Relaxed structures: PbTi0.25Ge0.75O3/CaSnO3 on SrTiO3(001)

Each layer is strained to the substrate's lattice, and an alloy is one ordered cell. In a superlattice, the layers' middles were held while the interfaces relaxed.

A superlattice of the two layers (Ca11Ge10O72Pb13Sn11Ti3), relaxed in r2SCAN:
120
Lattice="5.524 0 0 0 5.524 0 -0.0012 -0.0001 46.8009" pbc="T T T"
Ge 2.713 2.743 0.118
Sn 5.523 5.499 0.072
O 3.898 1.277 0.366
O 4.236 3.921 0.37
Ca 5.481 2.537 1.939
Ca 2.776 5.28 1.942
O 0.465 0.158 2.032
O 2.294 2.893 1.965
O 3.807 1.05 3.584
O 4.454 3.822 3.573
Sn 2.771 2.749 3.985
Sn 5.494 5.517 4.013
O 1.078 1.659 4.398
O 1.668 4.414 4.383
Ca 2.687 0.263 5.967
O 3.314 2.562 5.981
Ca 0.063 3.021 5.977
O 4.961 5.32 5.991
O 1.089 1.664 7.545
O 1.673 4.426 7.545
Sn 0 0 7.974
Sn 2.762 2.762 7.974
O 3.851 1.098 8.404
O 4.435 3.86 8.404
O 0.557 0.194 9.968
Ca 5.46 2.492 9.968
O 2.205 2.956 9.968
Ca 2.826 5.254 9.968
O 3.851 1.098 11.532
O 4.435 3.86 11.532
Sn 0 0 11.961
Sn 2.762 2.762 11.961
O 1.089 1.664 12.391
O 1.673 4.426 12.391
Ca 2.698 0.27 13.955
O 3.319 2.568 13.955
Ca 0.064 3.032 13.955
O 4.967 5.33 13.955
O 1.088 1.659 15.494
O 1.666 4.427 15.524
Sn 5.513 0.008 15.938
Sn 2.757 2.758 15.94
O 3.838 1.094 16.371
O 4.426 3.865 16.385
O 0.527 0.22 17.92
O 2.206 2.923 17.921
Ca 2.802 5.244 17.941
Ca 5.443 2.521 17.967
O 3.839 1.112 19.535
O 4.39 3.88 19.561
Sn 5.522 0.007 19.896
Sn 2.711 2.739 19.922
O 1.689 4.473 20.142
O 0.981 1.752 20.319
Pb 2.719 0.007 22.012
O 3.129 2.825 21.977
O 5.317 5.381 21.97
Ca 5.514 2.883 22.122
O 1.389 1.461 23.694
O 1.439 4.11 23.729
Ti 5.478 0.046 23.848
Ge 2.786 2.783 23.846
O 4.163 1.422 23.94
O 4.169 4.103 24.014
O 0.108 0.011 25.836
Pb 2.759 0.005 25.837
O 2.661 2.729 25.786
Pb 0.018 2.804 25.814
O 4.145 1.383 27.645
O 4.141 4.142 27.622
Ge 0.017 0.013 27.679
Ge 2.761 2.76 27.681
O 1.398 4.141 27.721
O 1.401 1.378 27.751
O 5.496 5.515 29.537
O 2.812 2.774 29.568
Pb 5.518 2.765 29.569
Pb 2.766 5.52 29.568
Ti 0 0 31.495
O 1.406 1.407 31.493
O 4.117 1.406 31.497
Ge 2.762 2.762 31.495
O 1.406 4.118 31.493
O 4.117 4.117 31.498
Pb 2.762 0 33.438
Pb 0 2.762 33.438
O 2.757 2.761 33.433
O 0.002 0 33.458
Ge -0.001 0 35.322
O 1.383 1.382 35.325
O 4.141 1.383 35.319
Ge 2.761 2.762 35.322
O 1.382 4.141 35.324
O 4.14 4.142 35.318
Pb 2.761 0 37.206
O 5.52 -0.001 37.186
Pb -0.001 2.762 37.205
O 2.766 2.763 37.211
Ti 0.018 0.003 39.144
O 1.401 1.416 39.119
O 1.404 4.127 39.113
O 4.116 1.418 39.175
Ge 2.762 2.767 39.152
O 4.111 4.128 39.17
O 0.07 0.015 41.105
Pb 0.013 2.756 41.078
O 2.67 2.793 41.088
Pb 2.775 5.517 41.081
O 4.161 1.416 42.861
O 4.127 4.179 42.872
Ge 5.506 0.003 42.962
Ge 2.792 2.764 42.991
O 1.379 1.418 43.053
O 1.388 4.179 43.063
O 5.375 0.055 44.822
Pb 0.027 2.741 44.821
Pb 2.727 5.503 44.828
O 2.942 2.792 44.881
O 1.227 1.636 46.68
O 1.634 4.289 46.684
